Relaxed structures: I4mm BaSrTi2O6(100) [perovskite (110)] on F-43m BAs(110)

1 cell of BaSrTi2O6(100) on 3 of BAs(110), with [010] along [1-1-2]; the film is strained by +5.0% and +4.4% in the plane and −1.4% along its normal. The learned potential PET-MAD placed the film on the substrate, for up to three pairs of terminations. DFT then relaxed up to 6 Å on each side of the interface, with the rest of the substrate held and the rest of the film rigid, and the same atoms of each slab alone.

The interface (42 As, 42 B, 7 Ba, 42 O, 7 Sr and 14 Ti atoms), relaxed in r2SCAN+rVV10:
154
Lattice="3.3803 4.7805 0 -6.7606 4.7805 0 0 0 56" pbc="T T F"
As -0.003 1.116 6.888
As -3.384 5.897 6.888
As -0.003 5.897 6.888
B -1.693 2.119 7.415
B -5.073 6.899 7.415
B -1.693 6.899 7.415
As -5.071 3.611 8.729
As -1.69 3.611 8.729
As 1.69 3.611 8.729
B -3.381 4.776 8.714
B -0.001 4.776 8.714
B -3.381 9.556 8.714
As 0.003 1.188 10.415
B -1.688 2.383 10.432
As -3.378 5.969 10.415
As 0.003 5.969 10.415
B -5.068 7.164 10.432
B -1.688 7.164 10.432
B 0 0 12.108
As -5.07 3.585 12.108
As -1.69 3.585 12.108
As 1.69 3.585 12.108
B -3.38 4.78 12.108
B 0 4.78 12.108
As 0 1.195 13.798
B -1.69 2.39 13.798
B 1.69 2.39 13.798
As -3.38 5.976 13.798
As 0 5.976 13.798
B -1.69 7.171 13.798
B 0 0 15.488
As -5.07 3.585 15.488
As -1.69 3.585 15.488
As 1.69 3.585 15.488
B -3.38 4.78 15.488
B 0 4.78 15.488
As 0 1.195 17.178
B -1.69 2.39 17.178
B 1.69 2.39 17.178
As -3.38 5.976 17.178
As 0 5.976 17.178
B -1.69 7.171 17.178
B 0 0 18.868
As -5.07 3.585 18.868
As -1.69 3.585 18.868
As 1.69 3.585 18.868
B -3.38 4.78 18.868
B 0 4.78 18.868
As 0 1.195 20.558
B -1.69 2.39 20.558
B 1.69 2.39 20.558
As -3.38 5.976 20.558
As 0 5.976 20.558
B -1.69 7.171 20.558
B 0 0 22.248
As -5.07 3.585 22.248
As -1.69 3.585 22.248
As 1.69 3.585 22.248
B -3.38 4.78 22.248
B 0 4.78 22.248
As 0 1.195 23.939
B -1.69 2.39 23.939
B 1.69 2.39 23.939
As -3.38 5.976 23.939
As 0 5.976 23.939
B -1.69 7.171 23.939
As -5.064 3.604 25.644
As -1.692 3.59 25.596
As 1.677 3.57 25.628
B -3.364 4.798 25.64
B -0.008 4.773 25.614
B -3.389 9.536 25.625
B -1.665 2.36 27.227
As -0.028 1.133 27.315
As -3.359 6.012 27.33
As -0.008 6.047 27.299
B -5.107 7.084 27.269
B -1.688 7.259 27.387
B 0.02 4.524 28.571
As -1.658 3.528 28.892
As 1.634 3.432 28.998
B 3.198 4.761 29.091
B -3.202 4.898 29.072
As -5.018 3.632 29.17
O -2.865 5.659 30.245
O -0.614 0.667 30.264
O 0.084 5.734 31.456
Ba -5.211 5.79 31.526
Ti -2.048 6.842 31.506
Ti 1.541 4.691 31.62
Sr -1.876 3.295 31.78
O -3.404 7.938 31.843
O 0.682 3.337 32.73
O -4.213 3.337 32.811
O -0.941 0.945 32.931
O -2.5 5.568 32.921
Ti -3.653 4.506 34.229
O -5.071 5.688 34.237
Ti -0.227 2.135 34.34
Ba -0.195 5.723 34.268
Sr -3.583 8.075 34.322
O -1.683 3.231 34.375
O -0.85 0.924 35.621
O -4.267 3.332 35.595
O 0.848 3.322 35.585
O -2.593 5.724 35.649
Sr -1.947 3.302 37.012
Ti 1.412 4.475 37.016
Ba -5.256 5.686 37.007
O 0.008 5.653 36.998
Ti -1.976 6.865 37.015
O -3.382 8.039 36.988
O -2.578 5.716 38.347
O -0.891 0.919 38.384
O -4.248 3.322 38.364
O 0.829 3.328 38.362
O -1.692 3.258 39.738
O -5.063 5.653 39.748
Ti -0.286 2.084 39.764
Ti -3.658 4.475 39.765
Ba -0.185 5.686 39.756
Sr -3.637 8.082 39.761
O -0.888 0.935 41.097
O -4.242 3.328 41.111
O 0.823 3.322 41.113
O -2.581 5.7 41.133
Sr -1.947 3.302 42.51
Ti 1.412 4.475 42.514
Ba -5.256 5.686 42.505
O 0.008 5.653 42.497
Ti -1.976 6.865 42.513
O -3.382 8.039 42.487
O -2.578 5.716 43.846
O -0.891 0.919 43.882
O -4.248 3.322 43.862
O 0.829 3.328 43.86
Ti -3.644 4.455 45.24
Sr -3.697 8.162 45.201
Ti -0.314 2.082 45.281
O -1.793 3.224 45.265
O -4.986 5.647 45.269
Ba -0.209 5.619 45.267
O 0.804 3.317 46.399
O -1.153 7.968 46.455
O -0.747 0.993 46.652
O -2.681 5.389 47.026
O 0.202 5.599 47.947
Ti -1.972 7.076 47.856
O -3.614 8.004 47.944
Sr -2.053 3.062 48.044
Ti 1.228 4.102 47.981
Ba -5.265 5.563 48.14
O 0.351 2.995 49.021
O -1.056 7.854 49.12

The strained slab of I4mm BaSrTi2O6(100) [perovskite (110)] alone (7 Ba, 42 O, 7 Sr and 14 Ti atoms), relaxed in r2SCAN+rVV10:
70
Lattice="3.3803 4.7805 0 -6.7606 4.7805 0 0 0 32" pbc="T T F"
O 2.296 5.53 6.635
O -2.759 5.314 6.803
Ba -5.365 5.577 7.606
Sr -1.907 3.222 7.87
Ti 1.431 4.758 7.922
O -0.141 5.798 7.871
Ti -2.085 6.529 7.862
O -3.311 7.904 7.886
O 0.571 3.138 8.787
O -4.151 3.458 9.078
O -1.047 0.771 9.331
O -2.583 5.744 9.429
Ti -3.723 4.489 10.509
O -5.162 5.674 10.497
Sr -3.625 7.972 10.468
Ti -0.262 2.104 10.577
O -1.687 3.232 10.553
Ba -0.214 5.72 10.609
O 0.849 3.364 11.817
O -4.304 3.291 11.88
O -0.893 1.027 11.964
O -2.628 5.667 12.005
Sr -1.982 3.285 13.291
Ti 1.377 4.458 13.295
O -0.028 5.636 13.278
Ba -5.291 5.669 13.286
Ti -2.011 6.848 13.294
O -3.417 8.022 13.268
O -4.283 3.305 14.643
O 0.793 3.311 14.641
O -2.614 5.699 14.627
O -0.926 0.903 14.663
Ti -0.321 2.068 16.043
O -1.727 3.241 16.017
Ti -3.694 4.458 16.044
O -5.098 5.636 16.027
Ba -0.22 5.669 16.035
Sr -3.672 8.066 16.04
O -0.923 0.919 17.376
O -4.277 3.311 17.39
O 0.788 3.305 17.392
O -2.617 5.683 17.412
Sr -1.982 3.285 18.789
Ti 1.377 4.458 18.794
O -0.028 5.636 18.776
Ba -5.291 5.669 18.784
Ti -2.011 6.848 18.792
O -3.417 8.022 18.766
O -4.283 3.305 20.141
O 0.793 3.311 20.139
O -2.614 5.699 20.125
O -0.926 0.903 20.161
O -1.828 3.207 21.544
Ti -3.68 4.438 21.519
O -5.022 5.63 21.549
Ba -0.245 5.603 21.546
Sr -3.733 8.146 21.48
Ti -0.349 2.065 21.56
O 0.768 3.3 22.678
O -1.188 7.951 22.734
O -0.782 0.976 22.931
O -2.716 5.372 23.305
Ti -2.007 7.059 24.135
O 0.167 5.582 24.226
O -3.649 7.988 24.224
Sr -2.088 3.046 24.323
Ti 1.193 4.085 24.26
Ba -5.3 5.546 24.419
O 0.316 2.979 25.301
O -1.091 7.838 25.399
